Relaxed crystal structures

Cs2LaBiS4 (R-3m), relaxed in r2SCAN+rVV10:
{"group": "R-3m", "cell": {"a": 4.239, "c": 48.189}, "sites": [["Bi", "3a", 0, 0, 0], ["La", "3b", 0, 0, 0.5], ["Cs", "6c", 0, 0, 0.251], ["S", "6c", 0, 0, 0.1344], ["S", "6c", 0, 0, 0.3647]]}

CaBi2S3Br2 (R-3m), relaxed in r2SCAN+rVV10:
{"group": "R-3m", "cell": {"a": 4.064, "c": 47.426}, "sites": [["S", "3a", 0, 0, 0], ["Ca", "3b", 0, 0, 0.5], ["Br", "6c", 0, 0, 0.1322], ["S", "6c", 0, 0, 0.2648], ["Bi", "6c", 0, 0, 0.3723]]}

Ca3BiS3Br3 (R-3m), relaxed in r2SCAN+rVV10:
{"group": "R-3m", "cell": {"a": 4.076, "c": 114.973}, "sites": [["S", "3a", 0, 0, 0], ["Bi", "6c", 0, 0, 0.3494], ["S", "6c", 0, 0, 0.3052], ["Br", "6c", 0, 0, 0.0543], ["Ca", "6c", 0, 0, 0.4018], ["S", "6c", 0, 0, 0.2507], ["Ca", "6c", 0, 0, 0.0968], ["Br", "6c", 0, 0, 0.4442], ["Br", "6c", 0, 0, 0.1949], ["Ca", "6c", 0, 0, 0.1525], ["S", "3b", 0, 0, 0.5]]}

Ca3BiS3I3 (R-3m), relaxed in r2SCAN+rVV10:
{"group": "R-3m", "cell": {"a": 4.163, "c": 121.725}, "sites": [["S", "3a", 0, 0, 0], ["Bi", "6c", 0, 0, 0.3482], ["S", "6c", 0, 0, 0.3074], ["I", "6c", 0, 0, 0.0516], ["Ca", "6c", 0, 0, 0.4007], ["S", "6c", 0, 0, 0.2529], ["Ca", "6c", 0, 0, 0.0936], ["I", "6c", 0, 0, 0.4426], ["I", "6c", 0, 0, 0.1955], ["Ca", "6c", 0, 0, 0.1536], ["S", "3b", 0, 0, 0.5]]}
